Relaxed structures: Fm-3m Th(100) on Fm-3m TaC(100)

4 cells of Th(100) on 5 of TaC(100), with [01-1] along [01-3]; the film is strained by −0.8% and −0.8% in the plane and +2.1% along its normal. The learned potential PET-MAD placed the film on the substrate, for up to three pairs of terminations. DFT then relaxed up to 6 Å on each side of the interface, with the rest of the substrate held and the rest of the film rigid, and the same atoms of each slab alone.

The interface (C30Ta30Th20), relaxed in r2SCAN+rVV10:
80
Lattice="3.1504 6.3008 0 -6.3008 3.1504 0 0 0 38.4" pbc="T T F"
C -6.297 3.153 7.385
C -3.147 3.153 7.385
C 0.004 3.153 7.385
C -3.147 6.303 7.385
C 0.004 6.303 7.385
Ta -1.571 1.579 7.607
Ta -4.721 4.73 7.607
Ta -1.571 4.73 7.607
Ta 1.579 4.73 7.607
Ta -1.571 7.88 7.607
Ta 0 0 9.744
C -1.575 1.576 9.665
Ta -3.15 3.15 9.744
Ta 0 3.15 9.744
C -4.725 4.726 9.665
C -1.575 4.726 9.665
C 1.576 4.726 9.665
Ta -3.15 6.301 9.744
Ta 0 6.301 9.744
C -1.574 7.876 9.665
C 0 0 11.916
Ta -1.575 1.575 11.916
C -3.15 3.15 11.916
C 0 3.15 11.916
Ta -4.726 4.726 11.916
Ta -1.575 4.726 11.916
Ta 1.575 4.726 11.916
C -3.15 6.301 11.916
C 0 6.301 11.916
Ta -1.575 7.876 11.916
Ta 0.002 0.003 14.148
C -1.575 1.576 14.135
Ta -3.153 3.148 14.149
Ta -0.003 3.153 14.149
C -4.726 4.727 14.13
C -1.576 4.726 14.13
C 1.576 4.727 14.131
Ta 0.003 6.299 14.149
C -1.574 7.875 14.131
Ta -3.151 6.302 14.153
Ta -1.575 1.576 16.342
C -6.297 3.153 16.345
C -3.154 3.15 16.345
C -0.001 3.155 16.345
C 0.001 6.298 16.345
Ta -4.728 4.732 16.354
Ta -1.58 4.724 16.355
Ta 1.581 4.729 16.354
C -3.15 6.302 16.379
Ta -1.573 7.872 16.354
Ta -3.169 3.145 18.456
Ta -6.283 3.159 18.455
Ta -0.006 3.169 18.456
Ta -3.15 6.303 18.493
Ta 0.007 6.284 18.456
C -4.739 4.738 18.669
C -1.587 4.712 18.668
C 1.587 4.741 18.669
C -1.561 7.866 18.667
C -1.576 1.576 18.791
Th -1.796 4.132 21.207
Th -5.313 4.952 21.21
Th 1.795 5.325 21.21
Th -0.985 7.657 21.209
Th -1.568 1.572 23.901
Th -4.707 3.158 23.881
Th -0.015 4.74 23.882
Th -3.16 6.314 23.888
Th 0.786 2.364 26.324
Th -2.364 3.94 26.324
Th 2.362 5.515 26.324
Th -0.789 7.09 26.324
Th -1.58 1.586 28.744
Th -4.731 3.161 28.744
Th -0.005 4.736 28.744
Th -3.155 6.311 28.744
Th 0.771 2.374 31.108
Th -2.379 3.949 31.108
Th 2.346 5.524 31.108
Th -0.804 7.1 31.108

The strained slab of Fm-3m Th(100) alone (Th20), relaxed in r2SCAN+rVV10:
20
Lattice="3.1504 6.3008 0 -6.3008 3.1504 0 0 0 23.04" pbc="T T F"
Th 0.761 2.343 6.717
Th -2.392 3.918 6.712
Th 2.337 5.492 6.71
Th -0.817 7.067 6.715
Th -1.605 1.55 9.089
Th -4.752 3.133 9.09
Th -0.025 4.698 9.089
Th -3.171 6.281 9.091
Th 0.765 2.336 11.511
Th -2.386 3.911 11.511
Th 2.34 5.487 11.511
Th -0.81 7.062 11.511
Th -1.602 1.557 13.931
Th -4.752 3.132 13.931
Th -0.027 4.708 13.931
Th -3.177 6.283 13.931
Th 0.75 2.346 16.295
Th -2.401 3.921 16.295
Th 2.325 5.496 16.295
Th -0.826 7.071 16.295
